Relaxed structures: 4H SiC(11-20) on Cmcm InBr(010)

2 cells of SiC(11-20) on 5 of InBr(010), with [0001] along [201]; the film is strained by +0.2% and −4.9% in the plane and +1.4% along its normal. The learned potential PET-MAD placed the film on the substrate, for up to three pairs of terminations. DFT then relaxed up to 6 Å on each side of the interface, with the rest of the substrate held and the rest of the film rigid, and the same atoms of each slab alone.

The interface (40 Br, 96 C, 40 In and 96 Si atoms), relaxed in r2SCAN+rVV10:
272
Lattice="-8.9983 4.5398 0 -4.4992 -9.0797 0 0 0 56" pbc="T T F"
In -8.997 -5.678 6.993
In -4.498 -5.678 6.993
In -8.997 -1.138 6.993
In -4.498 -1.138 6.993
In -8.997 3.402 6.993
Br -6.749 -7.938 7.581
Br -11.248 -3.398 7.581
Br -6.749 -3.398 7.581
Br -2.25 -3.398 7.581
Br -6.749 1.142 7.581
Br -8.998 -5.668 9.984
Br -4.499 -5.668 9.984
Br -8.998 -1.128 9.984
Br -4.499 -1.128 9.984
Br -8.998 3.412 9.984
In -6.748 -7.942 10.564
In -11.247 -3.402 10.564
In -6.748 -3.402 10.564
In -2.249 -3.402 10.564
In -6.748 1.138 10.564
In -6.749 -5.675 13.136
In -11.248 -1.135 13.136
In -6.749 -1.135 13.136
In -2.25 -1.135 13.136
In -6.749 3.405 13.136
Br -4.499 -7.945 13.73
Br -8.998 -3.405 13.73
Br -4.499 -3.405 13.73
Br -8.998 1.135 13.73
Br -4.499 1.135 13.73
Br -6.749 -5.675 16.121
Br -11.248 -1.135 16.121
Br -6.749 -1.135 16.121
Br -2.25 -1.135 16.121
Br -6.749 3.405 16.121
In -4.499 -7.945 16.715
In -8.998 -3.405 16.715
In -4.499 -3.405 16.715
In -8.998 1.135 16.715
In -4.499 1.135 16.715
In -8.998 -5.675 19.244
In -4.499 -5.675 19.244
In -8.998 -1.135 19.244
In -4.499 -1.135 19.244
In -8.998 3.405 19.244
Br -11.248 -3.405 19.837
Br -6.749 -3.405 19.837
Br -2.25 -3.405 19.837
Br -6.749 1.135 19.837
Br -2.25 1.135 19.837
Br -8.998 -5.675 22.229
Br -4.499 -5.675 22.229
Br -8.998 -1.135 22.229
Br -4.499 -1.135 22.229
Br -8.998 3.405 22.229
In -11.248 -3.405 22.823
In -6.749 -3.405 22.823
In -2.25 -3.405 22.823
In -6.749 1.135 22.823
In -2.25 1.135 22.823
In -11.301 -1.229 25.34
Br -4.26 -7.888 25.605
In -6.569 -6.129 25.699
In -7.087 -1.743 25.777
Br -4.8 0.188 25.839
Br -4.486 -3.769 25.863
In -2.249 -1.651 26.415
In -6.09 2.804 26.507
Br -8.286 1.026 27.564
Br -7.419 -3.929 27.998
Br -10.436 -2.088 28.011
Br -6.659 -7.986 28.193
Br -5.231 -0.829 29.442
In -2.754 -2.558 29.538
Br -4.395 -5.184 29.634
Br -5.946 2.866 29.692
In -7.345 -2.321 30.092
In -7.231 -6.696 30.329
In -11.192 -3.046 30.297
In -8.77 1.196 30.253
C -5.552 -7.718 31.794
Si -4.627 -4.264 31.786
Si -12.934 -4.071 31.773
C -9.326 -3.938 31.833
C -6.3 -3.536 31.781
C -3.206 -3.128 31.79
C -10.724 -1.353 31.814
C -7.039 0.597 31.824
C -3.952 0.95 31.823
C -8.502 3.175 31.772
Si -7.676 -4.756 31.857
Si -9.102 -2.147 31.944
Si -5.38 -0.132 31.865
Si -10.643 0.44 31.882
Si -6.866 2.4 31.909
Si -2.353 0.244 32.151
Si -5.706 -6.66 33.34
C -4.372 -5.396 33.288
Si -3.446 -2.15 33.34
Si -11.702 -1.764 33.332
C -5.127 -1.291 33.318
C -7.39 -5.826 33.391
Si -10.229 -4.403 33.353
C -11.936 -3.594 33.353
Si -6.47 -2.556 33.352
C -8.122 -1.692 33.43
C -2.082 -0.94 33.45
Si -7.95 0.122 33.385
C -9.633 0.945 33.383
Si -4.204 1.991 33.387
Si -9.401 2.766 33.352
C -5.876 2.836 33.383
C -5.492 -7.667 34.929
Si -7.609 -4.815 34.94
Si -4.583 -4.408 34.907
Si -12.825 -4.014 34.926
C -9.302 -3.984 34.939
C -6.258 -3.567 34.924
C -3.254 -3.148 34.92
Si -9.099 -2.16 34.949
C -10.779 -1.313 34.923
Si -5.346 -0.285 34.925
Si -10.58 0.516 34.934
C -7.027 0.558 34.947
C -4.003 0.965 34.944
Si -6.832 2.381 34.946
C -8.502 3.23 34.933
Si -2.315 0.144 34.981
Si -5.7 -6.666 36.491
C -7.385 -5.837 36.494
C -4.368 -5.409 36.478
Si -10.22 -4.431 36.493
C -11.891 -3.574 36.491
Si -6.474 -2.561 36.487
Si -3.454 -2.142 36.484
Si -11.697 -1.745 36.487
C -8.163 -1.724 36.499
C -5.134 -1.305 36.482
C -2.113 -0.883 36.504
Si -7.966 0.102 36.494
C -9.638 0.962 36.489
Si -4.222 1.986 36.499
Si -9.436 2.79 36.489
C -5.908 2.819 36.497
C -5.493 -7.683 38.048
Si -7.602 -4.83 38.049
Si -4.578 -4.402 38.048
Si -12.819 -4.01 38.048
C -9.29 -3.996 38.049
C -6.261 -3.573 38.05
C -3.243 -3.143 38.048
Si -9.093 -2.166 38.049
C -10.76 -1.302 38.047
Si -5.352 -0.29 38.049
Si -2.329 0.138 38.048
Si -10.569 0.53 38.048
C -7.04 0.544 38.049
C -4.012 0.967 38.05
Si -6.844 2.374 38.049
C -8.51 3.238 38.047
Si -5.703 -6.672 39.606
C -7.386 -5.843 39.608
C -4.368 -5.413 39.606
Si -10.218 -4.435 39.607
C -11.885 -3.572 39.606
Si -6.477 -2.56 39.608
Si -3.453 -2.132 39.606
Si -11.694 -1.74 39.606
C -8.165 -1.726 39.607
C -5.137 -1.303 39.608
C -2.118 -0.873 39.606
Si -7.969 0.104 39.607
C -9.635 0.968 39.606
Si -4.227 1.98 39.608
Si -9.444 2.8 39.606
C -5.915 2.814 39.607
C -5.493 -7.683 41.164
Si -7.602 -4.83 41.166
Si -4.578 -4.402 41.164
Si -12.819 -4.01 41.164
C -9.29 -3.996 41.165
C -6.261 -3.573 41.166
C -3.243 -3.143 41.164
Si -9.093 -2.166 41.166
C -10.76 -1.302 41.164
Si -5.352 -0.29 41.166
Si -2.329 0.138 41.164
Si -10.569 0.53 41.164
C -7.04 0.544 41.165
C -4.012 0.967 41.166
Si -6.844 2.374 41.166
C -8.51 3.238 41.164
Si -5.703 -6.672 42.722
C -7.386 -5.843 42.724
C -4.368 -5.413 42.722
Si -10.218 -4.435 42.724
C -11.885 -3.572 42.722
Si -6.477 -2.56 42.724
Si -3.453 -2.132 42.722
Si -11.694 -1.74 42.722
C -8.165 -1.726 42.723
C -5.137 -1.303 42.724
C -2.118 -0.873 42.722
Si -7.969 0.104 42.724
C -9.635 0.968 42.722
Si -4.227 1.98 42.724
Si -9.444 2.8 42.722
C -5.915 2.814 42.723
C -5.489 -7.677 44.278
Si -7.605 -4.835 44.285
Si -4.574 -4.398 44.278
Si -12.817 -4.005 44.283
C -9.293 -4.002 44.279
C -6.262 -3.579 44.276
C -3.239 -3.137 44.278
Si -9.096 -2.172 44.278
C -10.756 -1.299 44.274
Si -5.355 -0.295 44.285
Si -2.325 0.142 44.278
Si -10.567 0.535 44.283
C -7.043 0.538 44.279
C -4.013 0.961 44.276
Si -6.846 2.368 44.278
C -8.506 3.241 44.274
Si -5.697 -6.657 45.821
C -7.392 -5.847 45.847
C -4.362 -5.394 45.838
Si -10.229 -4.452 45.822
C -11.885 -3.566 45.846
Si -6.485 -2.567 45.82
Si -3.447 -2.117 45.821
Si -11.694 -1.731 45.818
C -8.178 -1.744 45.838
C -5.142 -1.307 45.847
C -2.112 -0.854 45.838
Si -7.979 0.087 45.822
C -9.635 0.973 45.846
Si -4.235 1.973 45.82
Si -9.444 2.809 45.818
C -5.928 2.796 45.838
C -5.475 -7.676 47.401
Si -7.608 -4.852 47.447
Si -4.557 -4.384 47.427
Si -12.806 -3.993 47.446
C -9.287 -4.015 47.401
C -6.262 -3.608 47.398
C -3.226 -3.136 47.401
Si -9.101 -2.196 47.425
C -10.733 -1.282 47.393
Si -5.358 -0.312 47.447
Si -2.307 0.156 47.427
Si -10.557 0.547 47.446
C -7.038 0.524 47.401
C -4.012 0.932 47.398
Si -6.852 2.344 47.425
C -8.484 3.258 47.393
Si -8.763 -6.912 48.733
Si -5.737 -6.444 48.749
Si -6.514 -2.372 48.733
Si -3.488 -1.904 48.749
Si -11.863 -1.829 48.729
Si -9.614 2.711 48.729
Si -10.425 -4.547 48.753
Si -8.175 -0.007 48.753
C -4.319 -5.416 48.929
C -8.144 -1.764 48.93
C -2.07 -0.876 48.929
C -5.894 2.776 48.93
C -7.377 -5.867 48.999
C -11.86 -3.566 49
C -5.127 -1.327 48.999
C -9.611 0.974 49

The strained slab of 4H SiC(11-20) alone (96 C and 96 Si atoms), relaxed in r2SCAN+rVV10:
192
Lattice="-8.9983 4.5398 0 -4.4992 -9.0797 0 0 0 30.24" pbc="T T F"
C -6.238 -3.595 6.482
C -10.737 -1.324 6.477
C -3.988 0.945 6.482
C -8.487 3.216 6.477
C -5.429 -7.714 6.56
C -9.245 -4.044 6.562
C -3.18 -3.174 6.56
C -6.995 0.496 6.562
Si -4.598 -4.209 6.728
Si -9.272 -2.285 6.727
Si -2.348 0.331 6.728
Si -7.022 2.255 6.727
Si -7.617 -4.665 6.762
Si -12.962 -4.117 6.76
Si -5.367 -0.125 6.761
Si -10.713 0.423 6.76
Si -6.47 -2.596 8.042
Si -11.669 -1.742 8.041
Si -4.22 1.944 8.041
Si -9.419 2.798 8.041
Si -5.673 -6.682 8.073
C -7.373 -5.889 8.108
C -4.345 -5.426 8.091
Si -10.205 -4.474 8.076
C -11.848 -3.573 8.11
Si -3.424 -2.142 8.073
C -8.153 -1.756 8.092
C -5.124 -1.349 8.108
C -2.096 -0.886 8.091
Si -7.955 0.066 8.076
C -9.599 0.967 8.109
C -5.903 2.784 8.092
C -5.478 -7.683 9.667
Si -7.596 -4.851 9.68
Si -4.566 -4.405 9.676
Si -12.808 -4.02 9.68
C -9.291 -4.026 9.669
C -6.259 -3.588 9.655
C -3.228 -3.143 9.667
Si -9.094 -2.194 9.677
C -10.755 -1.313 9.654
Si -5.346 -0.311 9.681
Si -2.317 0.135 9.676
Si -10.558 0.52 9.68
C -7.04 0.513 9.668
C -4.01 0.952 9.655
Si -6.845 2.346 9.677
C -8.506 3.227 9.654
Si -5.689 -6.688 11.226
C -7.378 -5.865 11.23
C -4.357 -5.425 11.224
Si -10.209 -4.457 11.227
C -11.872 -3.583 11.23
Si -6.468 -2.582 11.219
Si -3.44 -2.148 11.226
Si -11.68 -1.752 11.218
C -8.158 -1.746 11.225
C -5.129 -1.326 11.23
C -2.107 -0.885 11.224
Si -7.959 0.083 11.227
C -9.622 0.957 11.23
Si -4.218 1.958 11.219
Si -9.431 2.788 11.218
C -5.908 2.794 11.225
C -5.483 -7.699 12.783
Si -7.592 -4.846 12.784
Si -4.569 -4.418 12.783
Si -12.81 -4.026 12.783
C -9.281 -4.012 12.783
C -6.252 -3.589 12.784
C -3.234 -3.16 12.783
Si -9.084 -2.182 12.784
C -10.751 -1.318 12.782
Si -5.343 -0.306 12.784
Si -2.319 0.122 12.783
Si -10.56 0.514 12.783
C -7.031 0.528 12.783
C -4.003 0.951 12.784
Si -6.835 2.358 12.784
C -8.501 3.222 12.782
Si -5.694 -6.688 14.341
C -7.377 -5.859 14.343
C -4.359 -5.429 14.341
Si -10.209 -4.452 14.342
C -11.875 -3.588 14.34
Si -6.468 -2.576 14.342
Si -3.444 -2.148 14.341
Si -11.685 -1.756 14.341
C -8.156 -1.742 14.342
C -5.127 -1.319 14.343
C -2.109 -0.89 14.341
Si -7.959 0.088 14.342
C -9.626 0.952 14.34
Si -4.218 1.964 14.342
Si -9.435 2.784 14.341
C -5.906 2.797 14.342
C -5.483 -7.699 15.899
Si -7.592 -4.846 15.9
Si -4.569 -4.418 15.899
Si -12.81 -4.026 15.899
C -9.281 -4.012 15.9
C -6.252 -3.589 15.901
C -3.234 -3.16 15.899
Si -9.084 -2.182 15.9
C -10.751 -1.318 15.898
Si -5.343 -0.306 15.9
Si -2.319 0.122 15.899
Si -10.56 0.514 15.899
C -7.031 0.528 15.9
C -4.003 0.951 15.901
Si -6.835 2.358 15.9
C -8.501 3.222 15.898
Si -5.694 -6.688 17.457
C -7.377 -5.859 17.459
C -4.359 -5.429 17.457
Si -10.209 -4.452 17.458
C -11.875 -3.588 17.456
Si -6.468 -2.576 17.458
Si -3.444 -2.148 17.457
Si -11.685 -1.756 17.457
C -8.156 -1.742 17.458
C -5.127 -1.319 17.459
C -2.109 -0.89 17.457
Si -7.959 0.088 17.458
C -9.626 0.952 17.456
Si -4.218 1.964 17.458
Si -9.435 2.784 17.457
C -5.906 2.797 17.458
C -5.48 -7.693 19.012
Si -7.596 -4.852 19.019
Si -4.565 -4.414 19.012
Si -12.808 -4.021 19.018
C -9.283 -4.018 19.013
C -6.253 -3.595 19.011
C -3.23 -3.153 19.012
Si -9.086 -2.189 19.012
C -10.746 -1.315 19.008
Si -5.346 -0.312 19.019
Si -2.315 0.125 19.012
Si -10.558 0.519 19.018
C -7.034 0.522 19.013
C -4.004 0.944 19.011
Si -6.837 2.351 19.012
C -8.497 3.225 19.008
Si -5.688 -6.673 20.556
C -7.382 -5.863 20.582
C -4.352 -5.41 20.572
Si -10.22 -4.469 20.557
C -11.876 -3.583 20.58
Si -6.476 -2.583 20.555
Si -3.438 -2.133 20.556
C -8.168 -1.76 20.572
Si -11.685 -1.747 20.552
C -5.133 -1.323 20.582
C -2.103 -0.87 20.572
Si -7.97 0.071 20.557
C -9.626 0.957 20.58
Si -4.226 1.957 20.555
Si -9.435 2.793 20.552
C -5.919 2.78 20.572
C -5.466 -7.692 22.136
C -9.278 -4.032 22.136
C -6.253 -3.624 22.133
C -3.217 -3.153 22.136
C -10.724 -1.298 22.128
C -7.029 0.508 22.136
C -4.003 0.916 22.133
C -8.475 3.242 22.128
Si -7.598 -4.868 22.182
Si -4.548 -4.4 22.162
Si -12.797 -4.009 22.18
Si -9.092 -2.212 22.16
Si -5.349 -0.328 22.182
Si -2.298 0.14 22.162
Si -10.547 0.531 22.18
Si -6.843 2.328 22.16
Si -8.754 -6.928 23.468
Si -5.728 -6.46 23.484
Si -10.415 -4.563 23.488
Si -6.505 -2.388 23.468
Si -3.479 -1.92 23.484
Si -11.854 -1.845 23.464
Si -8.166 -0.024 23.488
Si -9.605 2.695 23.464
C -7.368 -5.883 23.733
C -4.31 -5.432 23.663
C -11.851 -3.582 23.734
C -8.135 -1.78 23.665
C -5.118 -1.343 23.733
C -2.06 -0.893 23.663
C -9.602 0.957 23.734
C -5.885 2.76 23.665
